Relaxed structures from a DFT study of B on C's site at the Frank partial of interstitial type in C (Fd-3m)

They can include metastable forms and reference structures, such as a clean host or a free molecule. Learned potentials proposed many of the starting structures, and made any amorphous part.

The defect in the dipole's cell (BC623, charge -1), relaxed in r2SCAN:
624
Lattice="13.1884 -13.3421 0.0001 13.2961 13.3421 0.0001 0 0 10.0687" pbc="T T T"
C 16.675 -8.151 0.003
C 16.702 -6.623 0.029
C 12.284 -6.461 0.007
C 18.184 -6.25 0.05
C 9.328 -6.074 0.002
C 13.761 -5.958 0.022
C 9.311 -4.508 0.027
C 13.771 -4.417 0.048
C 10.79 -3.917 0.045
C 15.314 3.925 0.045
C 12.334 4.427 0.049
C 16.794 4.514 0.027
C 12.345 5.967 0.022
C 16.777 6.08 0.002
C 13.822 6.469 0.007
C 9.403 6.632 0.029
C 9.431 8.16 0.004
C 18.209 -4.687 0.066
C 19.686 -4.324 0.063
C 15.266 -3.948 0.065
C 19.734 -2.753 0.09
C 15.289 -2.381 0.095
C 10.781 -2.346 0.078
C 7.78 -1.946 0.083
C 16.791 -1.912 0.123
C 12.289 -1.816 0.086
C 12.3 -0.249 0.113
C 13.803 0.258 0.112
C 13.815 1.825 0.086
C 9.317 1.925 0.127
C 18.313 1.943 0.073
C 10.818 2.392 0.097
C 15.323 2.355 0.078
C 6.369 2.745 0.091
C 10.839 3.957 0.066
C 6.422 4.326 0.071
C 7.897 4.694 0.068
C 7.922 6.257 0.051
C 16.771 -0.285 0.175
C 9.326 0.307 0.191
C 7.851 -0.162 0.295
C 18.231 0.2 0.269
C 5.332 -0.903 1.008
C 20.781 0.907 1.026
C 23.575 -1.251 1.143
C 3.878 -0.723 1.073
C 22.241 -0.704 1.097
C 3.869 0.713 1.095
C 22.234 0.732 1.071
C 2.534 1.26 1.144
C 12.999 -12.576 1.157
C 15.85 -10.583 1.205
C 11.587 -10.529 1.19
C 13.009 -10.007 1.204
C 8.633 -8.701 1.219
C 13.015 -8.493 1.233
C 10.09 -8.069 1.231
C 14.475 -8.011 1.247
C 7.133 -6.308 1.241
C 7.115 -4.752 1.244
C 4.121 -3.137 1.19
C 21.95 -3.105 1.225
C 23.446 -2.75 1.205
C 5.55 -2.391 1.182
C 24.914 1.277 1.152
C 20.553 2.392 1.187
C 4.157 3.116 1.224
C 21.984 3.142 1.192
C 18.99 4.755 1.246
C 18.972 6.311 1.241
C 11.631 8.02 1.248
C 16.015 8.076 1.231
C 13.092 8.501 1.233
C 17.472 8.706 1.218
C 13.098 10.016 1.204
C 14.52 10.537 1.19
C 14.492 12.073 1.151
C 13.111 12.585 1.158
C 17.395 -8.724 1.26
C 18.911 -6.848 1.31
C 10.072 -6.538 1.256
C 14.492 -6.489 1.275
C 15.976 -6.056 1.292
C 11.542 -5.964 1.271
C 20.41 -4.932 1.307
C 15.999 -4.507 1.317
C 11.537 -4.417 1.298
C 17.483 -4.088 1.334
C 8.565 -4.038 1.289
C 13.03 -3.894 1.312
C 8.534 -2.42 1.331
C 13.037 -2.338 1.34
C 10.033 -1.832 1.347
C 16.07 1.84 1.347
C 13.069 2.348 1.34
C 17.57 2.422 1.332
C 13.076 3.903 1.313
C 17.539 4.04 1.29
C 8.618 4.096 1.337
C 14.568 4.425 1.298
C 10.106 4.513 1.319
C 5.697 4.939 1.308
C 14.563 5.972 1.271
C 10.129 6.064 1.293
C 11.613 6.497 1.275
C 16.034 6.545 1.256
C 7.196 6.856 1.31
C 8.712 8.734 1.26
C 17.533 -2.5 1.367
C 19.038 -2.117 1.395
C 14.546 -1.839 1.356
C 14.549 -0.266 1.38
C 10.059 -0.233 1.412
C 16.045 0.245 1.409
C 11.555 0.276 1.381
C 11.561 1.85 1.357
C 7.085 2.098 1.421
C 8.582 2.502 1.375
B 18.989 -0.421 1.652
C 7.121 0.436 1.665
C 5.733 -0.067 2.156
C 20.412 0.089 2.205
C 4.638 1.048 2.343
C 13.674 -12.064 2.42
C 3.356 -2.73 2.435
C 3.252 -1.243 2.362
C 21.485 -1.028 2.356
C 1.862 -0.753 2.397
C 24.255 -0.748 2.406
C 1.856 0.756 2.405
C 24.249 0.762 2.398
C 22.861 1.251 2.366
C 22.752 2.738 2.437
C 12.436 12.073 2.42
C 13.713 -10.526 2.457
C 10.866 -10.034 2.455
C 15.156 -10.045 2.469
C 10.837 -8.53 2.484
C 15.193 -8.545 2.501
C 16.675 -8.15 2.521
C 12.286 -7.986 2.497
C 7.867 -6.744 2.5
C 16.703 -6.622 2.546
C 12.284 -6.461 2.524
C 9.328 -6.074 2.519
C 13.761 -5.958 2.539
C 9.311 -4.508 2.544
C 6.379 -4.322 2.491
C 6.322 -2.763 2.478
C 21.244 -2.505 2.478
C 4.864 2.52 2.477
C 19.781 2.765 2.482
C 19.725 4.324 2.493
C 16.794 4.514 2.544
C 21.185 5.061 2.486
C 12.345 5.967 2.539
C 16.777 6.08 2.519
C 13.822 6.469 2.524
C 9.404 6.632 2.546
C 18.239 6.749 2.5
C 13.82 7.995 2.497
C 9.431 8.16 2.521
C 18.216 8.286 2.485
C 15.269 8.538 2.483
C 10.913 8.554 2.501
C 15.241 10.042 2.454
C 10.951 10.054 2.47
C 12.395 10.534 2.457
C 18.185 -6.248 2.568
C 18.21 -4.684 2.584
C 13.772 -4.417 2.566
C 19.688 -4.319 2.589
C 10.79 -3.917 2.562
C 15.267 -3.947 2.582
C 19.74 -2.743 2.595
C 15.291 -2.38 2.612
C 10.781 -2.346 2.596
C 7.78 -1.946 2.6
C 16.794 -1.91 2.638
C 12.289 -1.816 2.603
C 12.3 -0.249 2.63
C 13.803 0.258 2.63
C 13.815 1.825 2.604
C 9.317 1.925 2.644
C 18.316 1.94 2.612
C 10.818 2.392 2.614
C 15.323 2.355 2.596
C 6.369 2.745 2.608
C 15.314 3.925 2.563
C 10.839 3.957 2.583
C 6.422 4.326 2.588
C 12.334 4.427 2.566
C 7.897 4.694 2.586
C 7.922 6.258 2.568
C 16.778 -0.285 2.714
C 9.326 0.307 2.708
C 7.851 -0.162 2.812
C 18.24 0.204 2.837
C 5.332 -0.903 3.525
C 20.794 0.91 3.527
C 3.878 -0.723 3.59
C 22.253 -0.703 3.62
C 3.869 0.713 3.612
C 22.244 0.734 3.602
C 13 -12.576 3.675
C 15.85 -10.583 3.722
C 11.588 -10.528 3.708
C 13.009 -10.007 3.722
C 8.635 -8.7 3.736
C 10.091 -8.069 3.748
C 4.121 -3.137 3.707
C 21.95 -3.106 3.74
C 23.447 -2.75 3.723
C 5.549 -2.391 3.7
C 23.582 -1.251 3.667
C 2.534 1.26 3.661
C 24.915 1.277 3.67
C 20.561 2.396 3.701
C 4.157 3.116 3.741
C 21.987 3.144 3.709
C 16.015 8.076 3.748
C 17.472 8.707 3.735
C 13.099 10.016 3.721
C 14.521 10.537 3.707
C 14.492 12.073 3.669
C 13.111 12.585 3.675
C 17.395 -8.724 3.777
C 13.015 -8.492 3.75
C 14.476 -8.01 3.765
C 18.911 -6.848 3.827
C 10.072 -6.538 3.773
C 14.493 -6.488 3.792
C 7.133 -6.307 3.758
C 15.978 -6.053 3.809
C 11.542 -5.964 3.788
C 20.41 -4.932 3.824
C 7.115 -4.752 3.762
C 16.001 -4.502 3.834
C 11.537 -4.417 3.815
C 8.565 -4.038 3.806
C 13.029 -3.894 3.829
C 8.534 -2.419 3.848
C 13.075 3.903 3.83
C 17.537 4.045 3.809
C 14.568 4.426 3.815
C 10.106 4.513 3.836
C 18.99 4.757 3.763
C 5.697 4.939 3.825
C 14.563 5.972 3.788
C 10.129 6.064 3.81
C 18.972 6.313 3.759
C 11.613 6.497 3.792
C 16.034 6.546 3.773
C 7.196 6.856 3.828
C 11.631 8.02 3.765
C 13.092 8.501 3.75
C 8.712 8.734 3.777
C 17.49 -4.084 3.851
C 17.527 -2.488 3.886
C 13.036 -2.339 3.857
C 19.023 -2.082 3.928
C 10.033 -1.832 3.864
C 14.544 -1.84 3.873
C 14.543 -0.266 3.901
C 10.059 -0.233 3.929
C 16.035 0.242 3.93
C 11.555 0.276 3.898
C 11.56 1.85 3.874
C 16.067 1.841 3.867
C 7.085 2.098 3.938
C 13.068 2.348 3.858
C 17.569 2.433 3.851
C 8.582 2.502 3.892
C 8.618 4.096 3.854
C 18.979 -0.408 4.181
C 7.121 0.436 4.182
C 5.733 -0.067 4.673
C 20.377 0.082 4.675
C 13.674 -12.064 4.938
C 3.252 -1.243 4.88
C 21.472 -1.037 4.863
C 1.862 -0.753 4.915
C 24.258 -0.748 4.926
C 1.857 0.756 4.922
C 24.252 0.762 4.919
C 4.638 1.048 4.86
C 22.865 1.252 4.885
C 12.438 12.073 4.939
C 13.714 -10.525 4.975
C 10.867 -10.033 4.973
C 15.156 -10.045 4.987
C 10.838 -8.529 5.001
C 15.193 -8.545 5.018
C 16.676 -8.15 5.038
C 12.287 -7.986 5.015
C 7.867 -6.743 5.017
C 12.284 -6.46 5.041
C 9.328 -6.073 5.036
C 6.379 -4.321 5.008
C 6.322 -2.763 4.995
C 3.356 -2.73 4.952
C 21.243 -2.51 4.993
C 4.864 2.52 4.994
C 22.753 2.739 4.955
C 19.786 2.769 4.996
C 19.726 4.327 5.009
C 21.186 5.062 5.003
C 16.776 6.081 5.036
C 13.822 6.47 5.041
C 18.239 6.75 5.017
C 13.82 7.995 5.014
C 9.431 8.16 5.038
C 18.215 8.287 5.002
C 15.269 8.538 5
C 10.914 8.554 5.018
C 15.241 10.042 4.971
C 10.952 10.054 4.987
C 12.395 10.534 4.975
C 16.703 -6.622 5.063
C 18.185 -6.248 5.084
C 13.761 -5.958 5.056
C 18.21 -4.683 5.1
C 9.311 -4.507 5.061
C 13.771 -4.417 5.083
C 19.685 -4.315 5.103
C 10.79 -3.917 5.08
C 15.267 -3.947 5.099
C 19.736 -2.732 5.119
C 15.287 -2.382 5.129
C 10.781 -2.346 5.113
C 7.78 -1.946 5.117
C 12.288 -1.816 5.121
C 12.298 -0.249 5.148
C 13.8 0.258 5.148
C 13.814 1.825 5.122
C 18.323 1.955 5.119
C 10.818 2.392 5.131
C 15.322 2.355 5.113
C 6.369 2.745 5.125
C 15.313 3.926 5.081
C 10.839 3.957 5.1
C 6.422 4.326 5.105
C 12.334 4.427 5.083
C 16.793 4.517 5.062
C 7.897 4.694 5.103
C 12.345 5.967 5.056
C 7.922 6.257 5.085
C 9.404 6.632 5.064
C 16.789 -1.914 5.157
C 16.777 -0.297 5.224
C 9.325 0.307 5.226
C 9.317 1.925 5.161
C 7.851 -0.162 5.329
C 18.256 0.171 5.333
C 5.332 -0.903 6.042
C 20.777 0.91 6.042
C 3.878 -0.723 6.107
C 22.24 -0.705 6.132
C 3.869 0.713 6.129
C 22.232 0.731 6.11
C 13 -12.576 6.194
C 15.85 -10.583 6.239
C 11.588 -10.528 6.225
C 13.009 -10.007 6.239
C 4.121 -3.137 6.224
C 23.446 -2.75 6.24
C 5.55 -2.391 6.217
C 23.575 -1.251 6.18
C 2.535 1.26 6.178
C 24.916 1.277 6.188
C 20.557 2.398 6.218
C 21.987 3.144 6.226
C 13.099 10.015 6.239
C 14.521 10.537 6.224
C 14.493 12.073 6.187
C 13.112 12.585 6.193
C 8.634 -8.7 6.254
C 17.395 -8.724 6.294
C 13.015 -8.492 6.267
C 10.091 -8.069 6.266
C 14.476 -8.01 6.282
C 18.911 -6.847 6.344
C 10.072 -6.538 6.29
C 14.493 -6.488 6.309
C 7.134 -6.307 6.276
C 15.977 -6.054 6.326
C 11.542 -5.964 6.305
C 20.409 -4.929 6.341
C 7.115 -4.751 6.279
C 11.537 -4.417 6.332
C 8.565 -4.038 6.324
C 13.029 -3.894 6.347
C 21.949 -3.107 6.258
C 4.157 3.117 6.258
C 13.075 3.903 6.347
C 17.539 4.046 6.324
C 14.568 4.426 6.333
C 18.991 4.758 6.279
C 5.697 4.939 6.342
C 14.562 5.973 6.305
C 10.129 6.064 6.327
C 18.972 6.313 6.276
C 11.613 6.497 6.31
C 16.033 6.547 6.29
C 7.195 6.857 6.344
C 11.631 8.019 6.282
C 16.015 8.077 6.265
C 13.092 8.501 6.267
C 8.712 8.734 6.294
C 17.472 8.707 6.253
C 16 -4.503 6.352
C 17.488 -4.086 6.369
C 17.524 -2.492 6.406
C 8.534 -2.419 6.365
C 13.035 -2.339 6.374
C 10.033 -1.832 6.382
C 14.543 -1.841 6.39
C 14.546 -0.267 6.415
C 10.058 -0.233 6.446
C 16.044 0.242 6.445
C 11.553 0.276 6.416
C 11.56 1.85 6.391
C 16.07 1.841 6.381
C 13.067 2.348 6.375
C 17.572 2.429 6.366
C 8.582 2.502 6.409
C 8.618 4.096 6.371
C 10.106 4.513 6.353
C 19.022 -2.087 6.451
C 7.085 2.097 6.455
C 18.983 -0.424 6.695
C 7.121 0.436 6.699
C 5.734 -0.067 7.191
C 20.374 0.077 7.191
C 3.252 -1.243 7.397
C 21.47 -1.039 7.379
C 1.863 -0.753 7.432
C 24.252 -0.748 7.441
C 1.857 0.756 7.439
C 24.247 0.762 7.433
C 4.638 1.048 7.377
C 22.857 1.25 7.4
C 13.675 -12.064 7.455
C 13.714 -10.525 7.492
C 10.866 -10.034 7.49
C 15.156 -10.045 7.504
C 10.837 -8.53 7.518
C 15.193 -8.545 7.535
C 12.286 -7.986 7.532
C 7.867 -6.743 7.534
C 6.379 -4.321 7.525
C 6.322 -2.763 7.512
C 3.356 -2.73 7.469
C 21.242 -2.511 7.511
C 4.864 2.52 7.511
C 22.751 2.738 7.471
C 19.784 2.769 7.513
C 19.726 4.327 7.526
C 21.186 5.062 7.52
C 18.239 6.75 7.534
C 13.82 7.995 7.532
C 18.216 8.287 7.519
C 15.269 8.538 7.518
C 10.913 8.554 7.535
C 15.242 10.042 7.489
C 10.951 10.054 7.504
C 12.394 10.534 7.492
C 12.435 12.073 7.455
C 16.675 -8.15 7.555
C 16.703 -6.622 7.58
C 12.284 -6.461 7.558
C 18.185 -6.249 7.602
C 9.328 -6.073 7.553
C 13.761 -5.958 7.573
C 18.209 -4.684 7.618
C 9.311 -4.508 7.578
C 13.771 -4.418 7.6
C 19.684 -4.317 7.62
C 10.79 -3.917 7.597
C 15.266 -3.948 7.616
C 19.735 -2.735 7.641
C 15.287 -2.382 7.647
C 10.781 -2.346 7.63
C 7.78 -1.946 7.634
C 12.288 -1.816 7.638
C 13.814 1.825 7.637
C 18.323 1.955 7.633
C 10.818 2.392 7.649
C 15.322 2.356 7.629
C 6.369 2.745 7.642
C 15.313 3.926 7.596
C 10.839 3.957 7.618
C 6.422 4.326 7.622
C 12.334 4.427 7.601
C 16.793 4.517 7.578
C 7.897 4.693 7.619
C 12.345 5.967 7.574
C 16.776 6.081 7.553
C 7.922 6.257 7.602
C 13.822 6.47 7.559
C 9.403 6.632 7.581
C 9.431 8.16 7.555
C 16.788 -1.916 7.675
C 16.777 -0.297 7.74
C 12.298 -0.249 7.664
C 9.325 0.307 7.743
C 13.8 0.258 7.663
C 9.317 1.925 7.678
C 7.851 -0.162 7.846
C 18.257 0.167 7.841
C 5.332 -0.903 8.559
C 3.879 -0.723 8.624
C 3.869 0.713 8.646
C 22.23 0.73 8.627
C 20.775 0.909 8.563
C 13 -12.576 8.709
C 11.587 -10.529 8.742
C 4.121 -3.137 8.741
C 5.55 -2.391 8.734
C 23.573 -1.251 8.697
C 22.236 -0.706 8.65
C 2.535 1.26 8.695
C 24.915 1.277 8.703
C 20.556 2.396 8.736
C 21.985 3.143 8.743
C 14.52 10.537 8.741
C 14.492 12.073 8.703
C 13.111 12.585 8.709
C 15.85 -10.583 8.756
C 13.009 -10.007 8.756
C 8.634 -8.7 8.771
C 17.395 -8.724 8.811
C 13.015 -8.492 8.784
C 10.09 -8.069 8.783
C 14.475 -8.011 8.799
C 10.072 -6.538 8.807
C 14.493 -6.488 8.826
C 7.133 -6.307 8.793
C 15.977 -6.055 8.843
C 11.542 -5.964 8.822
C 7.115 -4.752 8.796
C 11.537 -4.417 8.849
C 8.565 -4.038 8.841
C 21.949 -3.107 8.777
C 23.445 -2.751 8.757
C 4.157 3.116 8.775
C 17.537 4.045 8.839
C 14.568 4.426 8.85
C 18.99 4.757 8.797
C 14.563 5.972 8.822
C 10.129 6.064 8.844
C 18.972 6.312 8.793
C 11.613 6.497 8.827
C 16.034 6.546 8.807
C 11.631 8.02 8.799
C 16.015 8.076 8.783
C 13.092 8.501 8.784
C 8.711 8.732 8.811
C 17.472 8.707 8.77
C 13.098 10.015 8.756
C 18.911 -6.849 8.861
C 20.409 -4.934 8.858
C 15.999 -4.504 8.869
C 17.487 -4.087 8.886
C 13.029 -3.894 8.864
C 17.524 -2.493 8.924
C 8.534 -2.42 8.882
C 13.035 -2.339 8.891
C 10.033 -1.832 8.899
C 14.543 -1.84 8.907
C 14.544 -0.266 8.928
C 11.555 0.276 8.933
C 11.56 1.85 8.908
C 16.067 1.842 8.895
C 13.068 2.348 8.892
C 17.568 2.433 8.88
C 8.582 2.502 8.926
C 13.075 3.903 8.864
C 8.618 4.096 8.888
C 10.106 4.513 8.87
C 5.697 4.939 8.859
C 7.196 6.855 8.86
C 19.02 -2.09 8.971
C 10.059 -0.233 8.963
C 16.035 0.241 8.958
C 7.085 2.098 8.973
C 18.972 -0.415 9.206
C 7.121 0.436 9.217
C 5.734 -0.067 9.708
C 20.366 0.075 9.711
C 3.252 -1.243 9.914
C 21.463 -1.04 9.899
C 1.862 -0.753 9.949
C 24.249 0.762 9.948
C 4.638 1.048 9.894
C 22.86 1.251 9.914
C 13.674 -12.064 9.971
C 13.713 -10.526 10.009
C 10.865 -10.034 10.006
C 15.156 -10.045 10.021
C 10.837 -8.53 10.035
C 12.286 -7.987 10.049
C 6.379 -4.322 10.042
C 6.322 -2.763 10.029
C 3.356 -2.73 9.986
C 21.24 -2.514 10.028
C 24.254 -0.748 9.957
C 1.856 0.756 9.956
C 4.864 2.52 10.028
C 22.75 2.737 9.988
C 19.78 2.764 10.031
C 19.725 4.323 10.043
C 21.185 5.06 10.037
C 13.82 7.995 10.049
C 18.216 8.286 10.037
C 15.269 8.537 10.035
C 15.241 10.042 10.006
C 10.951 10.054 10.021
C 12.394 10.534 10.008
C 12.436 12.073 9.971
C 15.193 -8.545 10.052
C 7.866 -6.744 10.051
C 18.239 6.749 10.051
C 10.913 8.554 10.052
